Relaxed structures from a DFT study of an O vacancy holding one H in amorphous InGaZnO4

They can include metastable forms and reference structures, such as a clean host or a free molecule. Learned potentials proposed many of the starting structures, and made any amorphous part.

A periodic cell (Ga24HIn24O95Zn24, charge +1), relaxed in r2SCAN:
168
Lattice="12.8387 0 0 0 12.8387 0 0 0 12.8387" pbc="T T T"
In 12.671 12.585 0.145
O 2.421 6.084 0.153
O 12.62 9.374 0.176
In 6.585 12.221 0.339
O 6.681 3.772 0.432
O 9.812 6.543 0.446
O 7.114 10.001 0.54
Zn 3.104 10.549 0.487
Zn 11.356 2.766 0.593
O 9.932 9.688 0.553
In 0.802 7.658 0.71
In 8.484 8.191 0.674
In 1.621 2.376 0.817
Ga 5.221 2.766 0.859
Zn 9.405 11.548 0.856
O 2.726 8.561 1.033
O 5.46 0.99 1.096
O 4.947 6.209 1.083
O 1.54 11.647 1.282
O 4.79 11.187 1.405
Zn 8.384 3.583 1.496
O 11.219 11.918 1.548
O 12.613 1.527 1.562
Ga 3.407 5.231 1.607
Zn 11.582 9.982 1.756
O 7.989 12.311 1.942
Zn 10.854 5.966 1.981
O 1.908 4.035 2.092
O 10.471 4.003 2.069
Zn 4.253 12.819 2.239
O 12.703 6.69 2.318
O 2.658 1.221 2.362
O 4.572 3.673 2.426
In 6.19 9.913 2.465
O 7.576 8.187 2.581
Zn 6.048 6.723 2.702
O 7.563 5.214 2.828
Zn 11.683 0.412 2.948
O 7.547 2.346 2.899
Ga 3.046 8.149 2.885
Ga 1.711 12.475 2.898
O 2.796 6.312 3.065
O 4.833 8.439 3.184
Ga 8.295 0.718 3.253
O 10.129 1.376 3.629
In 2.991 2.83 3.636
In 0.775 5.218 3.587
O 10.06 6.698 3.585
O 1.643 9.098 3.591
O 11.268 9.374 3.589
Ga 10.627 3.189 3.709
In 6.26 3.789 3.714
Zn 9.242 8.41 3.684
Zn 12.737 8.133 3.839
O 3.224 11.966 3.941
O 0.347 12.742 4.035
Ga 8.731 5.651 4.196
O 12.334 3.617 4.271
O 5.332 5.703 4.353
O 6.076 10.577 4.416
O 9.337 3.978 4.803
O 2.308 4.348 4.844
Zn 2.367 10.359 4.822
O 8.282 12.593 4.821
O 4.41 1.995 4.894
Ga 3.543 5.763 4.971
O 0.089 6.647 5.027
Zn 5.085 8.97 5.139
O 8.837 9.463 5.202
Zn 4.222 0.069 5.38
O 3.353 7.501 5.46
In 10.722 10.116 5.547
Zn 9.812 0.689 5.711
Ga 7.105 11.425 5.667
O 6.665 3.79 5.788
O 8.167 6.354 5.811
O 11.037 12.087 5.787
H 0.977 10.662 5.859
In 0.198 12.361 6.143
O 3.703 10.037 6.22
In 12.574 3.185 6.298
Ga 8.404 3.324 6.268
In 6.139 6.045 6.42
O 5.887 12.749 6.389
O 10.728 2.341 6.499
O 6.058 8.13 6.566
O 0.705 1.441 6.693
In 4.778 3.041 6.658
O 4.175 5.056 6.739
Zn 7.952 8.647 6.712
Ga 12.777 6.476 6.796
O 2.85 12.707 6.925
O 8.416 1.569 6.962
O 0.698 4.772 7.159
O 11.515 9.082 7.165
In 3.07 8.183 7.339
O 7.409 10.553 7.3
Zn 9.334 6.04 7.37
Ga 6.846 0.852 7.655
O 11.242 5.987 7.742
O 0.958 7.743 7.702
Ga 3.328 11.131 7.669
Ga 2.069 1.233 7.895
O 3.091 2.711 7.856
O 8.725 4.219 7.863
Ga 0.224 9.677 8.101
O 6.011 2.417 8.185
O 12.592 11.501 8.184
In 2.395 4.595 8.338
O 8.867 7.729 8.262
Zn 5.979 9.731 8.319
O 2.105 9.923 8.411
In 10.003 2.282 8.463
O 6.218 5.931 8.613
O 2.96 6.501 8.841
O 4.549 8.517 8.91
Zn 10.482 8.732 8.873
O 4.548 11.163 9.009
O 11.932 3.144 9.098
Ga 11.766 4.987 9.213
O 7.132 0.062 9.264
In 6.99 3.93 9.331
Ga 4.739 6.722 9.393
O 10.306 0.45 9.451
O 1.359 0.733 9.505
Ga 1.139 7.48 9.645
Ga 11.411 11.836 9.558
O 0.568 5.714 9.728
O 12.649 8.878 9.786
O 10.058 10.51 9.755
Zn 5.359 12.642 10.025
O 8.689 2.68 10.083
O 7.139 9.365 10.065
In 8.126 11.288 10.059
In 8.044 7.373 10.168
Zn 3.56 9.778 10.236
O 2.23 3.634 10.336
O 3.99 1.013 10.628
O 10.625 5.201 10.629
In 0.18 2.14 10.651
O 5.355 3.865 10.669
O 7.767 5.348 10.819
O 10.051 8.03 10.846
Ga 2.441 0.032 10.889
Ga 3.864 2.874 10.925
O 2.089 8.2 11.083
O 4.58 6.514 11.184
O 12.168 11.366 11.239
Zn 0.785 9.925 11.316
O 6.115 11.415 11.347
In 9.498 1.208 11.374
Zn 9.186 4.149 11.396
O 2.455 11.096 11.354
In 1.222 5.067 11.646
Zn 10.894 9.732 11.65
Ga 10.852 6.638 11.763
Ga 6.236 9.47 11.78
O 11.523 1.248 11.851
O 4.436 9.218 11.968
O 8.617 12.297 11.99
O 1.429 0.943 12.115
O 7.049 7.624 12.086
In 6.081 5.463 12.19
O 12.605 6.522 12.186
Ga 3.548 7.581 12.321
O 0.194 3.458 12.378
O 9.449 2.842 12.792
O 3.597 3.08 12.788

A periodic cell (Ga24HIn24O95Zn24, charge +1), relaxed in HSE06:
168
Lattice="12.8387 0 0 0 12.8387 0 0 0 12.8387" pbc="T T T"
O 2.433 6.083 0.127
O 12.626 9.353 0.182
In 12.672 12.597 0.152
O 6.675 3.773 0.428
In 6.58 12.221 0.364
O 9.838 6.587 0.453
Zn 3.091 10.552 0.492
Zn 11.364 2.779 0.593
O 9.922 9.708 0.556
O 7.101 10.014 0.558
In 0.803 7.642 0.713
In 8.491 8.21 0.683
In 1.625 2.379 0.814
Ga 5.223 2.762 0.858
Zn 9.41 11.572 0.854
O 2.718 8.549 1.018
O 5.46 0.988 1.099
O 4.959 6.178 1.073
O 1.532 11.667 1.292
O 4.782 11.186 1.412
Zn 8.381 3.568 1.486
O 11.229 11.923 1.542
O 12.622 1.535 1.558
Ga 3.408 5.236 1.594
Zn 11.58 9.987 1.756
O 7.999 12.341 1.932
Zn 10.848 5.965 1.992
O 1.921 4.038 2.078
O 10.479 3.996 2.079
Zn 4.244 12.822 2.238
O 12.718 6.676 2.318
O 2.65 1.236 2.364
O 4.585 3.66 2.428
In 6.17 9.897 2.462
O 7.577 8.187 2.569
Zn 6.053 6.71 2.692
O 7.573 5.206 2.843
Zn 11.685 0.417 2.94
O 7.548 2.347 2.899
Ga 3.049 8.143 2.868
Ga 1.703 12.499 2.904
O 2.8 6.311 3.048
O 4.83 8.431 3.173
Ga 8.297 0.724 3.259
O 10.131 1.375 3.634
In 3.006 2.842 3.622
In 0.78 5.209 3.582
O 10.053 6.678 3.599
O 1.663 9.09 3.593
O 11.294 9.362 3.594
Ga 10.628 3.184 3.715
In 6.268 3.792 3.702
Zn 9.226 8.383 3.696
Zn 12.763 8.118 3.848
O 3.214 11.988 3.941
O 0.34 12.75 4.04
Ga 8.739 5.622 4.214
O 12.333 3.618 4.277
O 5.331 5.692 4.342
O 6.085 10.558 4.402
O 9.342 3.951 4.82
O 2.309 4.353 4.814
Zn 2.382 10.368 4.811
O 8.268 12.595 4.818
O 4.376 2.003 4.911
Ga 3.546 5.76 4.96
O 0.098 6.623 5.031
Zn 5.086 8.955 5.141
O 8.871 9.423 5.219
Zn 4.196 0.091 5.404
O 3.353 7.489 5.464
In 10.736 10.1 5.53
Zn 9.81 0.676 5.715
Ga 7.078 11.435 5.656
O 6.654 3.771 5.766
O 8.163 6.308 5.823
O 11.03 12.064 5.785
H 0.977 10.696 5.877
In 0.172 12.369 6.145
O 3.7 10.028 6.221
In 12.583 3.162 6.285
Ga 8.379 3.324 6.276
In 6.131 6.027 6.404
O 5.888 12.766 6.38
O 10.759 2.309 6.525
O 6.064 8.091 6.541
O 0.721 1.428 6.689
In 4.774 3.042 6.657
O 4.167 5.039 6.709
Zn 7.935 8.647 6.716
Ga 12.79 6.442 6.798
O 8.422 1.571 6.963
O 2.873 12.705 6.962
O 0.696 4.736 7.169
O 11.519 9.113 7.173
In 3.061 8.169 7.332
O 7.371 10.538 7.266
Zn 9.33 6.037 7.389
Ga 6.85 0.854 7.65
O 11.248 5.969 7.736
O 0.954 7.724 7.697
Ga 3.324 11.112 7.671
Ga 2.073 1.231 7.903
O 3.093 2.709 7.856
O 8.72 4.207 7.865
Ga 0.218 9.696 8.107
O 6.023 2.426 8.165
O 12.585 11.517 8.202
In 2.399 4.586 8.331
O 8.857 7.726 8.286
Zn 5.973 9.748 8.343
O 2.095 9.908 8.391
In 10.002 2.288 8.463
O 6.175 5.872 8.575
O 2.965 6.483 8.821
O 4.547 8.501 8.883
Zn 10.462 8.769 8.862
O 4.53 11.146 9.022
O 11.908 3.153 9.144
O 7.114 0.034 9.244
Ga 11.764 4.994 9.222
In 6.98 3.935 9.324
Ga 4.739 6.71 9.37
O 10.322 0.479 9.472
O 1.356 0.761 9.517
Ga 1.132 7.485 9.627
Ga 11.399 11.847 9.571
O 0.562 5.724 9.733
O 12.66 8.889 9.784
O 10.037 10.538 9.759
Zn 5.349 12.627 10.034
O 8.684 2.687 10.077
O 7.146 9.388 10.082
In 8.118 11.313 10.108
In 8.076 7.408 10.206
Zn 3.547 9.761 10.234
O 2.259 3.663 10.332
O 3.979 1.011 10.627
O 10.618 5.24 10.626
In 0.16 2.134 10.662
O 5.37 3.846 10.681
O 7.748 5.377 10.802
Ga 2.429 0.04 10.894
Ga 3.867 2.873 10.927
O 10.07 8.051 10.854
O 2.106 8.2 11.049
O 4.608 6.529 11.167
Zn 0.776 9.927 11.318
O 12.155 11.373 11.253
In 9.506 1.237 11.377
Zn 9.18 4.171 11.363
O 2.443 11.103 11.354
O 6.131 11.431 11.371
In 1.231 5.067 11.632
Zn 10.893 9.747 11.66
Ga 10.87 6.658 11.77
Ga 6.237 9.478 11.794
O 11.521 1.252 11.867
O 4.441 9.215 11.96
O 8.621 12.337 11.991
O 1.421 0.947 12.12
O 7.074 7.65 12.095
In 6.073 5.448 12.174
O 12.62 6.514 12.189
Ga 3.542 7.582 12.287
O 0.215 3.459 12.364
O 9.461 2.874 12.772
O 3.602 3.063 12.788

A periodic cell (Ga24HIn24O95Zn24, charge -1), relaxed in r2SCAN:
168
Lattice="12.8387 0 0 0 12.8387 0 0 0 12.8387" pbc="T T T"
O 12.635 9.387 0.136
In 12.663 12.62 0.127
O 2.414 6.098 0.177
In 6.568 12.235 0.338
O 6.656 3.763 0.439
O 9.892 9.729 0.419
O 9.83 6.572 0.461
O 7.112 10.006 0.533
Zn 3.118 10.563 0.496
Zn 11.329 2.8 0.588
In 8.491 8.211 0.66
In 1.602 2.408 0.817
In 0.795 7.689 0.752
Zn 9.38 11.567 0.829
Ga 5.184 2.775 0.872
O 5.456 1.004 1.113
O 4.935 6.225 1.091
O 2.731 8.574 1.06
O 1.57 11.674 1.251
O 4.814 11.193 1.404
O 12.585 1.565 1.512
Zn 8.354 3.584 1.531
O 11.193 11.946 1.489
Ga 3.391 5.263 1.641
Zn 11.533 9.984 1.642
O 7.975 12.314 1.95
Zn 10.855 6.014 2.026
O 10.453 4.033 2.073
O 1.885 4.073 2.1
O 2.672 1.272 2.313
O 12.698 6.736 2.347
Zn 4.322 12.829 2.308
O 4.54 3.697 2.425
In 6.208 9.91 2.467
O 7.586 8.177 2.569
Zn 6.046 6.72 2.718
O 7.522 5.174 2.847
Zn 11.671 0.419 2.901
O 7.524 2.328 2.93
Ga 3.052 8.204 2.937
Ga 1.764 12.505 2.867
O 2.79 6.352 3.09
O 4.854 8.444 3.204
Ga 8.321 0.712 3.27
O 11.095 9.288 3.33
O 10.136 1.395 3.593
In 2.955 2.834 3.64
In 0.754 5.264 3.601
O 10.027 6.661 3.631
Zn 9.285 8.444 3.637
O 1.702 9.199 3.629
Ga 10.626 3.202 3.706
In 6.207 3.746 3.756
O 0.378 0.054 3.922
O 3.321 12.075 3.906
Zn 12.742 8.287 3.971
Ga 8.694 5.628 4.21
O 12.336 3.627 4.255
O 5.317 5.698 4.36
O 6.156 10.557 4.42
O 9.326 3.956 4.815
O 8.392 12.565 4.817
O 4.457 2.08 4.873
O 2.29 4.359 4.851
Ga 3.53 5.772 4.983
O 0.066 6.652 5.041
Zn 2.194 10.514 4.969
Zn 5.066 9.021 5.158
O 8.957 9.447 5.24
H 12.66 9.417 5.331
Zn 4.294 0.113 5.389
O 3.35 7.507 5.48
In 10.913 10.001 5.522
Zn 9.944 0.617 5.718
Ga 7.208 11.405 5.658
O 11.169 12.025 5.724
O 6.653 3.793 5.817
O 8.135 6.329 5.822
In 0.396 12.171 5.991
In 12.646 3.092 6.248
O 3.689 10.053 6.223
Ga 8.386 3.3 6.267
O 6.006 12.773 6.293
In 6.115 6.073 6.432
O 10.779 2.298 6.497
O 0.807 1.356 6.588
O 6.076 8.16 6.561
In 4.745 3.066 6.692
O 4.168 5.086 6.745
Zn 7.986 8.658 6.681
Ga 12.728 6.469 6.806
O 8.448 1.554 6.958
O 3.26 0.043 7.13
O 0.632 4.746 7.167
In 3.006 8.21 7.339
O 7.426 10.549 7.316
Zn 9.302 6.028 7.375
O 11.377 9.044 7.388
Ga 6.862 0.85 7.629
O 0.909 7.728 7.737
Ga 3.29 11.154 7.663
O 11.199 5.977 7.762
Ga 2.088 1.231 7.872
O 3.048 2.771 7.874
O 8.721 4.195 7.864
O 6.009 2.405 8.177
Ga 0.135 9.669 8.177
O 12.565 11.485 8.245
O 8.751 7.678 8.276
Zn 5.964 9.694 8.28
In 10.006 2.269 8.446
In 2.312 4.613 8.366
O 2.069 9.93 8.404
O 6.193 5.91 8.629
O 2.922 6.495 8.854
O 4.531 8.478 8.889
Zn 10.318 8.729 8.921
O 4.54 11.09 9.008
O 11.916 3.134 9.108
O 7.088 0.064 9.25
Ga 11.745 4.974 9.212
In 6.981 3.913 9.331
O 10.237 0.436 9.449
Ga 4.701 6.698 9.393
O 1.359 0.759 9.489
Ga 11.372 11.843 9.563
O 0.547 5.706 9.741
Ga 1.129 7.483 9.681
O 10.005 10.525 9.831
O 12.693 8.887 9.897
Zn 5.308 12.605 9.98
O 8.685 2.691 10.08
O 7.111 9.36 10.075
In 8.077 11.304 10.069
In 7.973 7.347 10.181
Zn 3.55 9.747 10.227
O 2.202 3.638 10.365
O 3.984 1.01 10.632
In 0.19 2.165 10.648
O 5.337 3.856 10.663
O 10.642 5.176 10.667
O 7.745 5.326 10.837
O 10.009 7.99 10.823
Ga 2.423 0.041 10.872
Ga 3.845 2.869 10.921
O 2.136 8.183 11.09
O 4.572 6.508 11.192
O 12.16 11.407 11.243
Zn 0.803 9.97 11.325
O 2.466 11.109 11.341
O 6.092 11.423 11.345
In 9.485 1.223 11.371
Zn 9.177 4.147 11.407
Zn 10.911 9.732 11.581
In 1.21 5.092 11.671
O 11.508 1.283 11.816
Ga 10.854 6.643 11.767
Ga 6.223 9.48 11.784
O 4.43 9.221 11.983
O 8.556 12.348 11.996
O 1.424 0.971 12.099
O 7.028 7.612 12.106
In 6.059 5.453 12.203
O 12.61 6.562 12.195
Ga 3.55 7.582 12.345
O 0.173 3.488 12.381
O 9.417 2.846 12.812
O 3.581 3.088 12.779

A periodic cell (Ga24HIn24O95Zn24, charge -1), relaxed in HSE06:
168
Lattice="12.8387 0 0 0 12.8387 0 0 0 12.8387" pbc="T T T"
O 2.43 6.095 0.148
O 12.641 9.364 0.146
In 12.664 12.634 0.135
O 6.655 3.764 0.433
O 9.88 9.752 0.43
In 6.567 12.234 0.363
O 9.855 6.616 0.465
O 7.101 10.019 0.549
Zn 3.105 10.566 0.5
Zn 11.338 2.815 0.583
In 8.498 8.231 0.671
In 1.607 2.409 0.814
In 0.797 7.672 0.756
Zn 9.385 11.595 0.834
Ga 5.193 2.769 0.872
O 2.724 8.561 1.041
O 5.459 1 1.111
O 4.952 6.193 1.08
O 1.562 11.691 1.26
O 4.81 11.189 1.406
O 12.592 1.576 1.504
Zn 8.357 3.575 1.518
O 11.205 11.954 1.488
Ga 3.397 5.266 1.625
Zn 11.536 9.992 1.643
O 7.982 12.339 1.949
Zn 10.853 6.006 2.028
O 10.459 4.02 2.078
O 1.906 4.073 2.084
O 2.668 1.285 2.312
O 12.717 6.697 2.333
Zn 4.311 12.827 2.301
O 4.562 3.682 2.43
In 6.196 9.898 2.466
O 7.598 8.186 2.563
Zn 6.057 6.716 2.705
Zn 11.675 0.431 2.894
O 7.528 2.331 2.923
O 7.542 5.176 2.852
Ga 3.054 8.197 2.917
Ga 1.76 12.524 2.874
O 2.802 6.351 3.069
O 4.851 8.44 3.188
Ga 8.323 0.721 3.278
O 11.121 9.273 3.328
O 10.137 1.394 3.601
In 2.976 2.843 3.625
In 0.764 5.25 3.596
O 10.031 6.638 3.637
Zn 9.309 8.427 3.644
O 1.708 9.18 3.623
Ga 10.627 3.198 3.711
In 6.229 3.764 3.736
O 0.377 0.081 3.922
O 3.312 12.085 3.899
Zn 12.755 8.267 3.98
Ga 8.706 5.61 4.223
O 12.334 3.625 4.26
O 5.327 5.696 4.343
O 6.161 10.545 4.406
O 9.328 3.936 4.822
O 2.299 4.364 4.817
O 8.37 12.575 4.823
O 4.406 2.068 4.899
Ga 3.542 5.77 4.966
O 0.078 6.621 5.04
Zn 2.179 10.499 4.972
Zn 5.062 9.012 5.157
O 9.012 9.393 5.261
Zn 4.248 0.123 5.411
H 12.666 9.382 5.37
O 3.351 7.495 5.48
In 10.936 9.989 5.531
Zn 9.945 0.597 5.728
Ga 7.163 11.432 5.651
O 11.177 12.006 5.729
O 6.647 3.761 5.786
O 8.132 6.285 5.833
In 0.4 12.178 5.976
In 12.642 3.071 6.236
O 3.682 10.039 6.227
Ga 8.372 3.297 6.271
O 5.987 12.796 6.293
In 6.111 6.059 6.414
O 10.79 2.281 6.52
O 6.082 8.128 6.533
O 0.805 1.353 6.6
In 4.744 3.067 6.684
O 4.177 5.07 6.704
Zn 7.971 8.663 6.676
Ga 12.745 6.435 6.804
O 8.45 1.553 6.965
O 3.239 0.023 7.159
O 0.631 4.706 7.172
In 2.997 8.189 7.332
O 7.386 10.539 7.274
Zn 9.298 6.029 7.396
O 11.385 9.084 7.416
Ga 6.86 0.857 7.629
O 0.91 7.698 7.736
Ga 3.276 11.131 7.665
O 11.208 5.962 7.753
Ga 2.084 1.234 7.88
O 3.052 2.769 7.87
O 8.715 4.186 7.862
O 6.016 2.419 8.16
Ga 0.131 9.702 8.197
O 8.741 7.68 8.301
Zn 5.954 9.706 8.292
O 12.563 11.508 8.293
In 10 2.276 8.448
In 2.306 4.596 8.369
O 2.057 9.907 8.389
O 6.16 5.859 8.59
O 2.935 6.464 8.831
O 4.527 8.46 8.86
Zn 10.294 8.769 8.919
O 4.516 11.074 9.019
O 7.067 0.036 9.231
O 11.888 3.145 9.153
Ga 11.742 4.982 9.219
In 6.97 3.922 9.322
Ga 4.705 6.683 9.367
O 10.242 0.465 9.472
O 1.358 0.793 9.504
Ga 11.355 11.859 9.587
O 0.546 5.708 9.742
Ga 1.117 7.486 9.663
O 9.976 10.558 9.847
O 12.704 8.894 9.901
Zn 5.294 12.588 9.988
O 8.674 2.701 10.075
O 7.113 9.383 10.09
In 8.062 11.331 10.126
In 8.001 7.384 10.217
Zn 3.533 9.727 10.223
O 2.223 3.655 10.366
O 3.974 1.007 10.635
In 0.174 2.163 10.658
O 5.348 3.842 10.672
O 10.633 5.22 10.662
O 7.726 5.357 10.82
O 10.024 8.016 10.834
Ga 2.411 0.049 10.878
Ga 3.849 2.865 10.926
O 2.157 8.179 11.048
O 4.606 6.527 11.173
Zn 0.787 9.975 11.333
O 2.448 11.116 11.341
O 12.138 11.413 11.27
In 9.489 1.255 11.374
Zn 9.171 4.173 11.372
O 6.107 11.439 11.368
Zn 10.896 9.755 11.595
In 1.218 5.092 11.659
O 11.506 1.289 11.827
Ga 10.872 6.668 11.772
Ga 6.223 9.486 11.797
O 4.433 9.22 11.973
O 8.556 12.393 12.007
O 1.416 0.975 12.105
O 7.052 7.64 12.117
In 6.051 5.437 12.186
O 12.628 6.561 12.187
Ga 3.543 7.584 12.307
O 0.193 3.491 12.37
O 9.43 2.881 12.787
O 3.591 3.073 12.781

A periodic cell (Ga24HIn24O95Zn24, charge +1), relaxed in r2SCAN:
168
Lattice="12.8387 0 0 0 12.8387 0 0 0 12.8387" pbc="T T T"
In 12.689 12.618 0.124
O 2.425 6.114 0.156
O 12.622 9.38 0.164
In 6.588 12.23 0.321
Zn 11.366 2.812 0.548
O 6.676 3.804 0.451
O 9.817 6.529 0.463
O 7.121 9.989 0.5
Zn 3.124 10.554 0.485
In 8.487 8.191 0.604
O 9.921 9.713 0.58
In 0.853 7.681 0.667
In 1.633 2.413 0.776
Ga 5.216 2.779 0.855
Zn 9.403 11.574 0.865
O 4.901 6.315 1.037
O 5.488 1.011 1.101
O 2.763 8.566 1.107
O 1.551 11.652 1.254
O 4.824 11.198 1.373
O 12.613 1.587 1.487
Zn 8.391 3.598 1.504
O 11.225 11.958 1.525
Ga 3.387 5.234 1.625
Zn 11.603 10.016 1.716
Zn 10.874 5.998 1.993
O 7.976 12.306 1.953
O 10.467 4.038 2.05
O 1.896 4.055 2.076
O 2.704 1.263 2.284
O 12.72 6.742 2.293
Zn 4.328 12.824 2.278
O 4.562 3.74 2.393
In 6.202 9.915 2.44
O 7.574 8.177 2.53
Zn 6.056 6.747 2.732
O 7.541 5.21 2.84
Ga 1.773 12.511 2.849
Zn 11.711 0.495 2.891
O 7.557 2.337 2.925
Ga 3.032 8.183 3.004
O 2.795 6.326 3.072
O 4.844 8.454 3.21
Ga 8.333 0.71 3.261
O 11.232 9.397 3.521
O 10.145 1.424 3.6
In 2.994 2.824 3.61
In 0.785 5.246 3.554
O 10.067 6.699 3.603
Zn 9.229 8.395 3.631
Ga 10.64 3.235 3.69
In 6.241 3.763 3.736
O 1.629 9.149 3.671
Zn 12.735 8.177 3.826
O 0.407 0.091 3.924
O 3.298 12.04 3.898
O 12.361 3.63 4.226
Ga 8.719 5.662 4.195
O 5.336 5.706 4.345
O 6.104 10.623 4.379
O 4.513 2.07 4.82
O 9.353 4.004 4.797
O 2.312 4.338 4.826
O 8.483 12.48 4.786
Ga 3.555 5.747 4.977
O 0.058 6.653 5
Zn 2.188 10.48 4.957
Zn 5.099 9.049 5.144
O 8.799 9.473 5.136
In 10.548 10.453 5.235
Zn 4.318 0.093 5.343
O 3.314 7.482 5.443
Ga 7.182 11.415 5.628
Zn 9.913 0.793 5.686
O 11.188 12.243 5.729
O 6.695 3.838 5.804
O 8.184 6.393 5.816
In 0.418 12.163 5.964
In 12.702 3.05 6.196
O 3.688 10.035 6.203
Ga 8.431 3.36 6.268
O 6.038 12.816 6.263
In 6.149 6.074 6.426
O 10.784 2.42 6.496
O 6.076 8.159 6.549
O 0.798 1.309 6.62
In 4.802 3.037 6.649
H 11.41 8.34 6.585
O 4.213 5.059 6.734
Zn 7.986 8.664 6.709
Ga 0.046 6.334 6.753
O 8.473 1.594 6.927
O 11.438 9.259 6.883
O 3.202 12.819 7.034
O 0.74 4.666 7.136
Zn 9.377 6.053 7.35
In 3.053 8.19 7.321
O 7.424 10.548 7.278
Ga 6.904 0.861 7.622
O 0.9 7.759 7.624
O 11.294 6.019 7.7
Ga 3.338 11.133 7.662
O 3.106 2.725 7.83
Ga 2.123 1.206 7.866
O 8.754 4.252 7.862
Ga 0.211 9.719 8.021
O 6.058 2.421 8.156
O 12.492 11.46 8.164
In 2.433 4.591 8.338
O 8.95 7.757 8.26
Zn 5.968 9.732 8.301
In 10.055 2.275 8.448
O 2.07 9.938 8.368
O 6.253 6.003 8.65
O 2.958 6.506 8.79
O 4.534 8.51 8.899
O 4.543 11.098 9.024
O 11.942 3.151 9.114
Zn 10.461 8.716 9.065
O 7.12 0.053 9.229
Ga 11.767 4.989 9.183
In 7.03 3.932 9.299
O 10.275 0.432 9.438
Ga 4.709 6.734 9.408
O 1.397 0.726 9.48
Ga 0.995 7.529 9.591
O 12.403 8.83 9.585
Ga 11.389 11.827 9.56
O 0.572 5.726 9.673
O 10.025 10.521 9.829
O 7.125 9.352 10.041
Zn 5.338 12.612 9.971
O 8.723 2.687 10.055
In 7.984 7.348 10.116
In 8.098 11.299 10.074
O 2.262 3.653 10.324
Zn 3.49 9.672 10.257
O 4.024 1.023 10.624
In 0.222 2.15 10.625
O 5.393 3.854 10.635
O 10.625 5.251 10.589
O 7.799 5.329 10.798
Ga 2.475 0.039 10.876
Ga 3.892 2.879 10.904
O 1.935 8.355 10.935
O 9.945 8.044 10.968
O 4.543 6.471 11.196
O 12.197 11.354 11.229
Zn 0.803 9.971 11.332
O 6.121 11.413 11.325
In 9.512 1.216 11.359
Zn 9.231 4.15 11.367
O 2.509 11.117 11.366
In 1.257 5.115 11.6
Zn 10.878 9.768 11.693
O 11.543 1.253 11.797
Ga 10.848 6.645 11.779
Ga 6.222 9.475 11.75
O 4.435 9.152 12
O 8.601 12.329 12.003
O 1.452 0.966 12.086
In 6.106 5.429 12.127
O 12.624 6.572 12.127
O 7.011 7.592 12.058
O 0.214 3.504 12.328
Ga 3.826 7.485 12.627
O 9.457 2.857 12.778
O 3.618 3.117 12.76
